Relaxed surfaces of TiO2 (C2/c)

Miller indices refer to the conventional cell with roughly a = 10.3 Å, b = 9.1 Å, c = 5.5 Å, beta = 107.0°. A slab's termination, or an adsorbate's site, needn't be the most stable one. Unless it was free, the lattice is the bulk crystal's, which may come from another functional.

A (310) slab (48 O and 24 Ti atoms), relaxed in r2SCAN with the first 29 atoms held:
72
Lattice="5.5587 0 0 1.7717 14.5623 0 0 0 28.4475" pbc="T T F"
O 2.344 10.588 11.58
O 3.979 0.94 11.745
Ti 3.567 11.894 11.773
Ti 3.161 5.236 11.855
O 4.185 6.891 12.277
O 6.218 8.323 12.279
Ti 6.346 10.158 12.404
O 1.405 5.741 12.695
O 1.877 13.317 12.663
O 3.439 4.645 13.616
O 3.91 12.221 13.585
Ti 4.528 7.805 13.876
O 4.656 9.639 14.001
O 6.689 11.071 14.003
Ti 2.154 12.727 14.425
O 5.123 2.46 14.535
Ti 1.748 6.068 14.507
O 2.344 2.013 14.697
O 2.972 7.374 14.7
Ti 3.567 3.319 14.89
O 5.751 6.928 14.863
Ti 4.933 11.223 14.972
O 5.956 12.879 15.394
O 2.431 14.311 15.397
Ti 0.787 1.583 15.521
O 1.877 4.742 15.781
O 3.177 11.729 15.812
O 3.91 3.646 16.702
O 5.21 10.633 16.734
O 0.369 0.194 7.38
O 4.84 13.979 7.784
Ti 4.397 0.663 8.203
O 3.188 5.341 8.173
O 5.954 4.766 8.302
O 4.378 2.51 8.517
Ti 1.536 6.033 8.728
Ti 3.325 14.219 8.746
Ti 4.335 4.267 9.061
O 2.248 1.209 9.374
O 6.029 7.401 9.466
O 6.939 14.483 9.676
O 1.985 5.874 10.469
O 3.417 13.236 10.458
O 4.788 5.24 10.676
O 3.057 3.589 10.858
Ti 2.618 1.846 11.03
Ti 5.922 6.779 11.208
O 5.119 11.038 11.415
Ti 5.552 0.112 11.483
O 1.122 1.444 11.941
O 4.824 1.132 17.034
Ti 6.352 13.853 16.951
O 1.216 2.64 17.103
Ti 2.08 4.521 17.576
Ti 3.574 12.188 17.632
O 1.765 6.37 17.675
O 4.731 13.568 17.703
Ti 5.064 2.769 17.933
O 1.954 12.947 17.981
Ti 4.945 9.647 18.279
O 3.804 8.257 18.413
O 0.602 4.257 18.808
Ti 2.139 7.63 18.881
O 6.555 9.047 18.863
O 3.99 11.024 18.984
O 3.21 4.659 19.112
O 4.495 2.299 19.6
O 1.826 6.685 20.436
Ti 3.959 3.794 20.522
Ti 1.303 4.953 20.476
O 5.269 4.761 21.318
O 2.402 3.842 21.437
